Relaxed structures: amorphous SiO2/HfO2 with an oxide layer of 75% Ge and 25% Eu

Each slab has the added oxide between SiO2 below and HfO2 above. Learned potentials melted, quenched and relaxed it. DFT then relaxed only its middle, for up to 12 steps.

A slab (Eu2Ge6Hf24O111Si24), relaxed in r2SCAN:
167
Lattice="10.5 0 0 0 10.5 0 0 0 29" pbc="T T F"
O 9.397 2.346 5.131
O 8.346 4.826 5.138
O 0.727 4.237 5.165
Si 9.644 3.925 5.533
O 1.41 1.772 5.601
O 10.32 10.194 5.622
O 6.551 6.678 5.745
O 3.377 3.662 5.809
Si 10.37 1.303 5.917
Si 1.814 3.294 6.011
O 2.364 9.515 6.126
Si 7.235 5.285 6.255
O 6.019 4.172 6.4
O 4.699 8.564 6.35
Si 0.819 9.331 6.577
O 4.219 6.012 6.67
Si 5.361 7.169 6.737
Si 4.443 4.417 6.792
O 0.429 7.787 6.905
O 9.6 4.135 7.12
Si 3.451 9.07 7.254
O 9.992 1.498 7.499
O 1.483 3.366 7.609
O 7.773 5.666 7.764
O 2.749 7.837 8.092
O 0.869 9.965 8.077
Si 0.24 4.218 8.239
O 4.112 3.984 8.317
Si 1.226 7.245 8.254
O 5.928 7.349 8.265
O 4.053 10.207 8.257
O 0.948 5.666 8.35
Si 10.428 0.563 8.752
Si 7.221 6.64 8.947
O 6.553 9.959 9.061
O 9.136 10.328 9.291
O 8.164 7.878 9.405
O 9.928 3.778 9.588
Si 5.037 10.131 9.584
O 0.66 7.721 9.688
Si 3.629 4.197 9.809
Si 7.908 9.439 9.783
O 0.731 1.33 9.922
O 2.131 3.61 10.071
O 6.957 5.724 10.263
O 3.647 5.707 10.387
O 5.015 0.886 10.604
O 4.635 8.919 10.578
O 4.644 3.337 10.682
Si 1.518 2.353 10.891
O 8.485 1.983 11.111
Si 9.43 3.285 11.053
Si 1.021 7.78 11.253
O 2.172 8.892 11.422
O 7.8 9.693 11.375
Si 4.351 2.002 11.545
O 2.745 1.67 11.651
Si 7.387 5.47 11.811
O 0.366 3.032 11.884
O 8.716 4.485 11.87
Si 3.217 6.015 11.936
O 1.609 6.353 11.877
Si 3.723 8.808 11.909
O 10.155 8.149 11.991
Ge 8.326 0.608 12.268
O 7.941 6.832 12.455
O 4.003 7.308 12.48
O 6.176 4.807 12.621
O 3.516 4.764 12.926
O 9.869 0.521 13.02
O 4.865 2.484 12.994
Si 9.226 7.536 13.146
O 3.951 9.888 13.082
O 6.953 0.851 13.316
Si 4.956 4.065 13.42
O 10.066 6.533 14.1
O 8.674 8.766 14.109
Eu 0.264 4.351 14.224
O 1.406 8.925 14.352
Ge 2.822 9.973 14.482
O 1.981 1.005 14.574
Hf 0.071 0.517 14.875
O 6.694 6.784 14.914
O 5.147 4.202 14.99
Ge 6.803 0.763 15.069
O 10.437 2.502 15.31
Ge 7.511 8.281 15.367
O 8.652 4.466 15.469
O 8.457 1.028 15.596
O 5.387 1.506 15.693
O 6.493 9.606 15.751
O 1.352 5.143 15.89
O 3.696 9.536 15.908
Ge 7.672 5.8 16.036
Eu 0.619 7.502 15.987
O 8.621 7.329 16.458
O 0.217 9.804 16.542
Hf 8.908 2.773 16.747
Hf 5.256 3.474 16.842
O 6.536 5.224 17.224
O 7.046 2.544 17.378
Hf 4.503 10.44 17.462
O 3.342 3.923 17.624
Ge 1.807 5.081 17.657
O 2.751 6.594 17.758
O 2.548 0.765 17.921
O 10.031 1.579 17.949
O 4.649 1.915 17.941
O 0.158 6.262 17.873
Hf 0.766 10.494 18.345
O 9.062 3.946 18.389
O 6.535 7.646 18.393
O 6.381 0.03 18.584
O 4.055 9.118 18.817
O 1.327 3.808 18.933
O 1.213 8.723 19.064
Hf 3.024 2.389 19.158
O 5.731 3.928 19.158
Hf 6.459 5.808 19.246
O 9.023 9.067 19.177
Hf 6.428 2.042 19.356
Hf 10.144 7.34 19.461
Hf 3.036 7.588 19.458
Hf 10.069 2.792 19.568
Hf 7.117 9.001 19.568
O 1.213 1.395 19.963
O 8.312 1.621 20.038
O 8.274 6.447 20.017
O 4.74 6.487 20.025
O 4.633 1.435 20.143
O 1.349 6.495 20.14
O 3.042 2.614 21.634
O 6.542 2.615 21.635
O 10.036 2.618 21.637
O 3.041 7.865 21.646
O 6.542 7.867 21.648
O 10.034 7.869 21.649
O 3.043 0.087 21.832
O 6.544 0.087 21.835
O 10.043 0.089 21.835
O 3.044 5.34 21.838
O 6.545 5.341 21.84
O 10.044 5.342 21.842
Hf 1.293 1.203 22.117
Hf 4.795 1.202 22.118
Hf 8.293 1.205 22.12
Hf 1.293 6.455 22.132
Hf 4.795 6.454 22.131
Hf 8.293 6.458 22.135
Hf 3.044 3.865 23.22
Hf 6.545 3.864 23.223
Hf 10.044 3.866 23.224
Hf 3.043 9.121 23.227
Hf 6.543 9.12 23.229
Hf 10.042 9.122 23.23
O 1.292 2.572 23.588
O 4.793 2.571 23.59
O 8.292 2.572 23.595
O 1.29 7.826 23.602
O 4.792 7.825 23.603
O 8.29 7.826 23.61
O 1.294 10.268 23.648
O 4.792 10.267 23.649
O 1.297 5.013 23.654
O 4.794 5.011 23.653
O 8.295 5.013 23.655
O 8.293 10.269 23.651

A slab (Eu2Ge6Hf24O111Si24), relaxed in r2SCAN:
167
Lattice="10.5 0 0 0 10.5 0 0 0 29" pbc="T T F"
O 9.19 0.723 5.111
O 6.332 1.3 5.09
O 3.861 0.31 5.253
O 1.359 10.039 5.337
O 3.289 8.157 5.517
O 3.444 5.372 5.67
Si 7.74 1.018 5.864
Si 4.929 1.329 5.944
Si 2.856 9.693 5.899
Si 10.483 0.13 5.982
O 4.402 2.863 6.024
Si 3.821 6.833 6.296
O 5.456 6.79 6.313
Si 3.469 4.04 6.619
O 7.414 4.981 6.583
O 7.447 10.14 6.646
O 1.947 3.514 6.669
O 8.003 7.577 6.679
O 9.841 3.925 6.817
O 0.426 1.409 6.852
O 7.867 2.301 6.851
O 9.927 9.384 6.855
Si 6.879 6.454 7.008
Si 0.567 2.962 7.243
Si 8.284 3.799 7.279
Si 8.409 9.022 7.284
O 5.157 0.792 7.477
O 3.045 9.826 7.53
O 3.082 6.84 7.774
O 3.98 4.497 8.124
O 5.314 8.679 8.297
Si 4.472 10.071 8.303
O 6.716 6.516 8.627
O 0.556 2.949 8.861
O 8.104 3.951 8.871
Si 3.387 5.793 8.947
O 8.279 9.181 8.876
Si 7.52 5.324 9.641
O 4.306 0.305 9.724
O 1.961 5.796 9.734
O 4.575 6.396 9.834
Si 5.276 7.85 9.797
O 8.817 6.107 10.187
Si 0.617 2.398 10.396
Si 7.865 9.198 10.411
O 0.662 0.745 10.56
O 6.643 8.147 10.623
O 7.468 0.218 10.768
O 4.178 8.562 10.81
O 6.573 4.937 10.863
O 1.454 8.574 10.934
Ge 1.408 6.764 11.117
O 9.785 2.817 11.247
O 1.8 3.166 11.206
Si 4.123 10.127 11.179
O 6.174 2.46 11.443
O 4.135 4.14 11.393
O 9.076 8.681 11.36
Ge 9.554 6.993 11.501
Si 1.286 10.087 11.548
O 2.771 0.15 11.819
Si 5.689 3.967 11.817
Si 6.569 0.973 11.876
Si 2.697 4.162 12.143
O 5.269 0.076 12.191
O 2.247 5.754 12.315
Si 9.636 3.114 12.818
O 8.257 3.862 13.127
O 9.047 6.571 13.141
O 0.682 10.034 13.079
O 7.32 0.945 13.271
O 0.233 4.218 13.355
O 5.777 4.31 13.405
O 2.882 3.54 13.62
O 9.71 1.797 13.781
Ge 9.954 5.538 14.223
O 3.283 9.949 14.406
Si 8.354 1.181 14.451
Ge 1.572 10.443 14.54
Hf 7.159 4.05 14.784
O 1.659 1.64 15.047
Si 2.837 2.806 15.041
O 0.69 6.437 15.005
O 4.268 2.012 15.25
O 8.656 10.31 15.225
O 7.652 2.29 15.431
Ge 4.273 0.298 15.616
O 8.957 4.939 15.565
O 3.349 7.234 15.809
O 0.891 9.379 15.824
O 6.599 7.704 15.911
O 5.885 10.358 16.037
O 2.668 3.886 16.244
Hf 1.517 7.495 16.338
O 6.183 4.916 16.369
Hf 5.07 6.737 16.526
Hf 7.5 9.368 16.495
O 9.688 8.329 16.768
O 3.271 10.424 17.001
Eu 10.008 4.441 17.705
O 1.421 5.894 17.778
O 8.527 7.836 17.896
O 8.076 3.411 18.107
O 4.693 8.005 18.139
O 4.522 2.972 18.179
Hf 2.847 4.243 18.212
O 4.58 5.508 18.163
O 8.259 10.389 18.16
O 1.192 3.016 18.29
Hf 6.222 4.114 18.279
O 1.414 8.462 18.339
Hf 10.041 9.461 18.521
Hf 3.466 9.638 18.733
O 5.107 0.092 19.257
O 0.025 0.676 19.306
O 6.697 5.693 19.451
O 9.911 5.891 19.495
Eu 8.325 1.709 19.551
O 2.611 0.755 19.655
Hf 1.29 6.865 19.697
Hf 4.49 1.814 19.819
Hf 4.749 6.843 19.78
Hf 8.181 7.008 19.791
Ge 1.183 1.993 19.852
O 2.869 5.724 19.88
O 6.299 2.897 20.119
O 2.806 3.099 20.228
O 9.876 8.393 20.202
O 10.108 2.967 20.281
O 6.473 8.077 20.28
O 3.088 8.228 20.265
O 1.199 1.812 21.87
O 4.696 1.813 21.872
O 8.198 1.812 21.871
O 1.2 7.063 21.875
O 4.697 7.062 21.876
O 8.195 7.064 21.875
O 1.196 4.334 22.063
O 4.697 4.335 22.068
O 8.197 4.335 22.066
O 1.197 9.584 22.066
O 4.7 9.587 22.065
O 8.196 9.584 22.069
Hf 2.946 3.216 22.356
Hf 6.447 3.217 22.356
Hf 9.947 3.216 22.356
Hf 2.948 8.467 22.359
Hf 6.446 8.465 22.362
Hf 9.947 8.466 22.36
Hf 8.198 0.55 23.454
Hf 1.198 0.551 23.452
Hf 4.699 0.551 23.453
Hf 1.197 5.8 23.454
Hf 4.696 5.8 23.457
Hf 8.197 5.8 23.455
O 2.946 1.84 23.828
O 6.448 1.835 23.823
O 9.947 1.836 23.825
O 2.947 7.091 23.831
O 6.444 7.086 23.831
O 9.947 7.087 23.829
O 2.944 4.649 23.883
O 6.448 4.645 23.885
O 9.947 4.647 23.883
O 2.948 9.9 23.882
O 6.446 9.894 23.89
O 9.948 9.897 23.886

A slab (Eu2Ge6Hf24O111Si24), relaxed in r2SCAN:
167
Lattice="10.5 0 0 0 10.5 0 0 0 29" pbc="T T F"
O 3.067 4.83 5.112
O 5.625 4.54 5.231
O 4.667 7.1 5.18
O 2.52 8.545 5.307
O 5.421 1.825 5.492
O 1.335 2.779 5.521
Si 4.436 5.567 5.625
O 0.04 7.7 5.641
O 4.965 9.688 5.624
O 0.708 10.421 5.564
O 9.241 5.176 5.752
Si 4.02 8.399 5.916
O 3.071 0.876 6.013
O 7.597 3.036 5.99
Si 1.106 8.886 6.024
Si 1.522 1.25 6.127
Si 5.995 3.208 6.096
Si 2.011 4.146 6.154
Si 4.64 0.647 6.258
Si 10.241 6.297 6.419
O 1.077 5.396 6.607
Si 8.636 4.002 6.721
O 4.352 5.691 7.246
O 9.753 3.099 7.462
O 2.792 3.655 7.507
O 3.855 8.33 7.546
O 5.402 3.393 7.621
O 1.115 1.322 7.672
O 1.316 8.785 7.651
O 5.012 0.699 7.842
O 9.558 6.74 7.839
O 7.817 4.798 7.877
Si 4.153 4.334 8.105
Si 10.461 2.067 8.48
Si 2.661 8.774 8.568
Si 8.626 5.834 8.807
O 9.485 1.049 9.248
O 7.521 6.947 9.261
O 3.26 10.083 9.315
Si 4.867 10.451 9.277
O 5.76 9.062 9.366
O 0.589 3.091 9.578
O 4.105 4.58 9.668
O 2.397 7.739 9.854
O 9.303 5.254 10.146
Si 6.46 7.804 10.105
O 5.337 0.96 10.428
O 5.373 6.724 10.624
Ge 9.953 3.761 10.725
O 9.651 9.591 10.736
Si 9.46 0.78 10.884
O 8.666 2.573 11.042
Si 4.54 5.408 10.987
O 7.214 8.386 11.415
Si 2.388 7.429 11.461
O 0.305 1.22 11.705
Eu 6.527 2.097 11.712
O 3.199 5.992 11.743
Si 8.521 9.205 11.825
O 5.278 4.297 11.937
O 8.126 0.353 11.959
O 0.434 3.871 12.138
O 0.884 7.193 12.054
O 3.126 8.62 12.305
Si 1.013 2.381 12.584
O 2.603 2.406 12.573
O 9.196 8.42 13.054
Si 10.393 7.357 13.334
Eu 3.986 3.574 13.625
Si 3.577 9.236 13.742
O 5.052 9.967 13.717
O 5.664 1.972 13.843
O 9.674 5.937 13.768
O 0.478 2.278 14.114
O 2.611 10.434 14.32
O 0.706 7.875 14.614
Si 5.666 0.584 14.754
O 3.668 8.046 14.842
O 2.063 4.231 15.166
O 7.481 4.913 15.342
Ge 9.169 5.374 15.344
O 7.103 0.186 15.362
Si 0.811 3.141 15.428
O 4.456 3.914 15.815
O 9.998 3.937 15.902
O 4.65 0.814 16.086
Hf 2.612 0.534 16.178
O 5.999 8.445 16.265
O 9.222 9.324 16.359
O 1.369 2.056 16.481
Ge 3.134 4.98 16.502
Hf 0.327 8.231 16.474
O 9.463 6.581 16.592
Hf 6.184 4.594 16.745
Hf 4.155 8.02 16.74
Ge 7.454 9.413 16.662
O 2.099 9.248 16.781
O 4.657 6.052 16.901
O 2.019 6.431 16.855
O 6.247 2.921 17.84
O 7.782 8.122 18.116
O 6.956 10.456 18.125
O 3.17 1.256 18.221
O 2.875 4.477 18.197
O 4.365 9.493 18.177
O 7.293 5.239 18.317
Hf 5.258 0.994 18.431
O 0.305 0.182 18.509
O 0.116 5.131 18.544
O 0.345 7.657 18.614
Ge 1.694 6.116 18.702
Hf 8.896 6.527 18.72
Ge 1.693 1.007 19.145
O 2.965 7.316 19.118
O 8.692 2.759 19.687
Hf 6.969 3.778 19.757
Hf 7.182 9.113 19.834
O 5.102 2.473 19.903
O 1.56 2.57 19.937
Hf 10.373 9.263 19.948
Hf 3.655 3.844 19.988
Hf 10.321 3.764 19.978
Hf 4.02 8.723 19.995
O 5.683 7.82 20.117
O 5.238 4.974 20.332
O 8.879 7.864 20.257
O 5.392 10.434 20.296
O 1.862 5.217 20.385
O 8.795 5.192 20.394
O 1.933 10.198 20.377
O 8.809 10.383 20.406
O 0.085 3.984 22.014
O 3.582 3.983 22.015
O 7.081 3.984 22.013
O 0.083 9.235 22.012
O 3.582 9.233 22.013
O 7.083 9.234 22.01
O 0.085 1.262 22.206
O 3.584 1.261 22.207
O 7.083 1.26 22.206
O 0.084 6.511 22.207
O 3.583 6.509 22.21
O 7.084 6.51 22.206
Hf 1.833 0.148 22.497
Hf 5.333 0.147 22.496
Hf 8.834 0.148 22.495
Hf 1.833 5.397 22.499
Hf 5.333 5.396 22.498
Hf 8.834 5.397 22.497
Hf 0.084 2.733 23.596
Hf 3.584 2.732 23.598
Hf 7.084 2.732 23.597
Hf 0.084 7.984 23.597
Hf 3.585 7.983 23.597
Hf 7.084 7.983 23.594
O 1.835 1.585 24.021
O 5.334 1.587 24.021
O 8.833 1.585 24.02
O 1.831 4.027 23.973
O 5.333 4.029 23.972
O 8.833 4.026 23.97
O 1.833 6.836 24.022
O 5.335 6.838 24.02
O 8.834 6.836 24.022
O 1.831 9.278 23.97
O 5.334 9.278 23.969
O 8.832 9.277 23.967

A slab (Eu2Ge6Hf24O111Si24), relaxed in r2SCAN:
167
Lattice="10.5 0 0 0 10.5 0 0 0 29" pbc="T T F"
O 4.816 9.271 5.084
O 5.303 1.534 5.21
O 2.946 6.941 5.307
O 7.318 10.379 5.295
O 1.127 8.597 5.398
O 5.71 4.229 5.511
Si 5.718 0.02 5.658
O 1.994 0.681 5.727
O 5.503 6.865 5.792
Si 4.252 7.87 5.8
O 0.053 6.23 5.874
O 7.854 5.862 6.01
Si 1.434 7.113 5.993
O 9.991 10.393 6.001
Si 5.011 2.874 6.092
O 3.381 3.003 6.058
O 0.699 2.908 6.168
Si 1.025 9.971 6.226
Si 8.499 0.38 6.307
O 8.59 2.023 6.285
Si 6.28 5.552 6.298
Si 2.096 2.129 6.483
Si 9.253 5.872 6.842
Si 9.8 2.844 7.015
O 5.594 0.103 7.281
O 3.852 8.416 7.267
O 9.397 4.352 7.381
O 5.571 2.79 7.637
O 1.685 7.072 7.612
O 1.512 9.627 7.756
O 8.112 10.235 7.75
O 6.005 5.307 7.899
O 2.183 1.842 8.088
O 9.069 6.907 8.106
Si 2.499 8.381 8.148
O 10.091 1.973 8.351
Si 6.66 10.375 8.463
Si 5.738 3.947 8.775
O 6.04 8.989 9.088
Si 1.034 2.209 9.163
O 4.273 3.896 9.466
O 1.537 3.67 9.7
Si 8.805 7.282 9.668
O 2.726 8.482 9.736
O 7.205 0.596 9.849
O 6.851 3.628 9.895
O 8.959 8.904 9.901
O 2.897 5.966 9.956
O 7.253 6.927 10.081
Si 2.941 4.373 10.245
O 0.925 1.248 10.45
Si 6.225 8.127 10.446
O 9.734 6.472 10.699
Si 3.244 7.318 10.734
Si 8.107 10.029 10.746
O 4.823 7.592 11.008
Si 7.005 3.932 11.485
O 6.974 9.126 11.543
O 9.197 0.329 11.634
Si 0.294 0.565 11.75
O 3.051 4.102 11.813
O 8.481 4.439 11.814
O 5.881 5.078 11.842
Si 9.425 5.758 12.162
O 2.545 7.262 12.2
O 1.219 9.804 12.249
O 6.617 2.675 12.477
O 0.282 5.135 12.739
O 0.627 1.473 13.112
O 8.676 6.772 13.174
Eu 1.565 3.591 13.264
O 5.017 0.885 13.537
Ge 5.318 5.045 13.484
Si 5.734 2.31 13.807
Ge 3.193 7.388 13.791
O 4.558 3.518 13.945
O 4.823 6.701 13.886
Ge 1.51 10.416 13.905
O 3.181 9.142 14.114
O 6.72 5.066 14.538
O 2.681 0.889 14.844
Eu 7.354 7.367 14.764
Ge 4.42 10.309 14.789
O 0.378 9.608 14.904
O 2.37 6.554 15.038
O 5.834 9.223 15.072
O 6.544 2.313 15.208
O 1.286 4.082 15.446
O 9.156 3.308 15.498
Hf 7.392 3.956 16.118
O 8.255 9.074 16.227
Ge 0.083 3.168 16.431
O 4.519 0.353 16.519
O 0.659 1.551 16.637
Hf 1.441 5.767 16.58
O 7.678 6.125 16.615
Hf 10.292 9.096 16.671
O 0.117 7.192 16.771
Hf 6.572 10.081 16.858
Hf 2.596 1.217 16.998
O 3.293 2.981 17.401
O 1.763 9.647 17.494
O 6.008 4.229 17.631
O 0.423 4.244 17.823
O 7.563 0.936 17.913
O 8.46 4.082 17.975
O 2.796 5.719 18.033
O 5.907 9.053 18.331
Hf 7.371 5.746 18.546
O 9.561 9.806 18.484
Hf 4.296 4.266 18.564
O 5.525 6.323 18.974
Si 8.643 0.605 19.066
O 2.259 1.087 19.053
O 9.505 1.916 19.416
Hf 2.164 9.448 19.433
Hf 9.645 3.866 19.562
O 7.851 7.539 19.626
O 0.828 7.759 19.56
O 3.556 7.957 19.811
O 4.474 2.747 19.911
Hf 2.286 6.282 19.945
Hf 5.638 7.992 19.909
Hf 9.524 8.556 20.178
Ge 3.381 1.538 20.31
O 8.063 4.886 20.308
O 8.075 10.219 20.346
O 0.728 4.997 20.372
O 3.838 5.138 20.388
O 4.008 10.377 20.393
O 0.61 10.035 20.506
O 5.972 1.25 22.009
O 9.477 1.249 22.013
O 2.476 1.254 22.007
O 2.479 6.503 22.015
O 5.974 6.5 22.018
O 9.474 6.499 22.018
O 2.471 3.977 22.21
O 5.973 3.975 22.209
O 9.477 3.972 22.209
O 2.473 9.228 22.213
O 5.975 9.222 22.208
O 9.474 9.224 22.204
Hf 0.724 5.088 22.502
Hf 4.223 5.09 22.503
Hf 7.726 5.089 22.5
Hf 0.723 10.34 22.494
Hf 4.225 10.337 22.495
Hf 7.723 10.338 22.494
Hf 2.473 2.5 23.595
Hf 5.972 2.502 23.593
Hf 9.474 2.503 23.596
Hf 2.474 7.753 23.599
Hf 5.975 7.751 23.6
Hf 9.474 7.755 23.597
O 0.732 1.207 23.968
O 4.226 1.207 23.967
O 7.717 1.21 23.965
O 0.722 3.647 24.028
O 4.22 3.647 24.023
O 7.725 3.649 24.02
O 0.73 6.46 23.971
O 4.224 6.457 23.977
O 7.726 6.459 23.973
O 0.72 8.9 24.022
O 4.225 8.897 24.021
O 7.725 8.901 24.021

A slab (Eu2Ge6Hf24O111Si24), relaxed in r2SCAN:
167
Lattice="10.5 0 0 0 10.5 0 0 0 29" pbc="T T F"
O 3.835 1.949 5.204
O 5.42 7.312 5.203
O 4.566 9.791 5.286
O 7.179 9.641 5.364
O 4.214 4.76 5.451
O 2.009 0.063 5.637
O 2.869 7.014 5.742
O 0.617 8.298 5.694
O 9.753 10.49 5.696
Si 3.579 0.453 5.847
O 0.619 5.64 5.83
Si 5.799 8.831 5.769
Si 4.319 6.324 5.946
Si 3.627 3.347 6.05
O 7.817 1.751 6.053
Si 8.202 0.136 6.176
O 2.006 3.444 6.228
Si 0.658 9.84 6.192
O 9.778 3.491 6.338
Si 1.352 7.005 6.29
Si 0.667 4.243 6.66
Si 8.435 2.931 7.038
O 3.978 0.544 7.425
O 4.425 3.103 7.446
O 5.976 8.555 7.362
O 4.625 6.351 7.549
O 7.401 4.099 7.561
O 0.725 9.852 7.801
O 8.092 10.269 7.771
O 1.272 7.04 7.924
Si 4.677 1.736 8.284
O 0.771 4.534 8.259
O 8.822 2.155 8.405
Si 5.634 7.336 8.375
O 6.238 1.427 8.608
Si 7.788 0.97 8.819
O 6.863 6.361 8.825
Si 6.964 4.779 8.983
Si 1.511 5.762 8.97
O 2.94 5.018 9.324
O 5.517 4.296 9.39
Si 1.218 9.862 9.411
O 3.894 2.309 9.613
O 4.822 7.892 9.644
O 2.26 8.645 9.712
Si 4.043 3.943 9.864
O 1.939 0.65 10.199
O 7.937 4.536 10.241
O 0.666 6.193 10.238
O 10.283 9.842 10.196
O 7.894 0.376 10.316
Si 3.554 8.166 10.64
Si 9.213 0.066 11.187
O 3.273 6.721 11.405
O 4.148 4.066 11.468
Si 2.184 1.191 11.732
Si 8.397 4.96 11.73
Si 0.215 6.545 11.725
O 3.898 9.324 11.66
O 9.623 1.467 11.828
O 9.102 6.434 11.807
O 1.358 2.586 11.964
O 9.605 3.977 12.04
O 0.814 7.995 12.112
O 3.621 1.684 12.426
O 9.166 9.628 12.535
Si 10.355 2.692 12.566
O 1.595 0.05 12.796
O 1.007 5.568 12.751
Ge 2.725 5.832 12.843
Si 4.09 3.222 12.853
O 7.26 4.861 12.853
Ge 0.324 9.335 13.061
O 5.472 3.228 13.732
O 3.149 4.305 13.652
Eu 4.069 9.507 13.785
O 6.214 9.87 13.916
O 3.091 7.042 14.077
O 10.235 2.635 14.176
Si 6.427 4.506 14.199
O 5.506 5.835 14.457
O 0.393 9.036 14.771
O 3.473 0.713 15.061
Ge 4.271 6.611 15.37
Ge 7.032 9.876 15.4
O 7.303 4.298 15.532
Ge 0.238 2.917 15.836
O 8.463 0.406 15.927
O 4.308 8.285 15.866
O 1.452 4.116 16.042
O 7.345 8.333 16.104
O 6.125 0.769 16.305
O 0.822 1.312 16.288
Hf 10.293 10.145 16.264
Ge 4.399 0.94 16.445
O 3.592 5.884 16.815
O 9.444 3.2 17.043
Hf 7.88 4.57 17.441
O 3.962 2.294 17.513
Eu 2.619 8.025 17.541
O 8.985 6.275 17.651
O 9.317 9.19 17.703
O 3.881 10.165 17.683
Hf 2.242 4.612 17.815
O 1.22 9.83 17.831
O 6.445 6.115 17.879
O 1.201 6.279 17.946
Hf 7.512 1.05 17.995
O 6.709 2.886 18.014
Hf 7.7 7.85 18.082
O 1.453 2.775 18.322
O 6.695 9.717 18.257
Hf 2.36 1.013 18.45
O 9.217 1.101 18.987
O 3.881 4.504 19.096
O 4.006 7.908 19.168
O 9.033 4.392 19.316
Hf 5.117 2.813 19.395
Hf 10.274 2.85 19.431
Hf 5.164 6.143 19.42
Hf 10.232 6.211 19.368
Hf 5.077 9.696 19.433
Hf 10.328 9.512 19.456
O 9.04 7.885 19.718
O 3.827 1.024 19.795
O 6.367 1.077 19.797
O 1.036 0.849 19.947
O 1.043 4.574 19.88
O 6.364 7.884 19.881
O 1.096 8.018 19.863
O 6.234 4.466 19.985
O 5.159 2.733 21.528
O 10.413 2.717 21.529
O 5.162 6.223 21.528
O 10.417 6.22 21.53
O 5.16 9.72 21.521
O 10.41 9.726 21.523
O 2.437 2.727 21.727
O 7.687 2.726 21.722
O 2.44 6.224 21.724
O 7.692 6.221 21.717
O 2.437 9.725 21.716
O 7.684 9.722 21.727
Hf 1.322 0.974 22.01
Hf 6.574 0.975 22.009
Hf 1.324 4.475 22.015
Hf 6.571 4.475 22.013
Hf 1.324 7.975 22.007
Hf 6.573 7.97 22.009
Hf 3.908 2.726 23.114
Hf 9.158 2.722 23.111
Hf 3.909 6.225 23.113
Hf 9.157 6.22 23.11
Hf 3.908 9.724 23.104
Hf 9.16 9.721 23.109
O 2.761 0.973 23.535
O 5.2 0.976 23.476
O 8.011 0.975 23.537
O 10.451 0.97 23.483
O 2.76 4.478 23.544
O 5.202 4.477 23.488
O 8.01 4.475 23.539
O 10.451 4.47 23.485
O 2.761 7.978 23.534
O 5.202 7.975 23.48
O 8.011 7.967 23.537
O 10.451 7.977 23.477
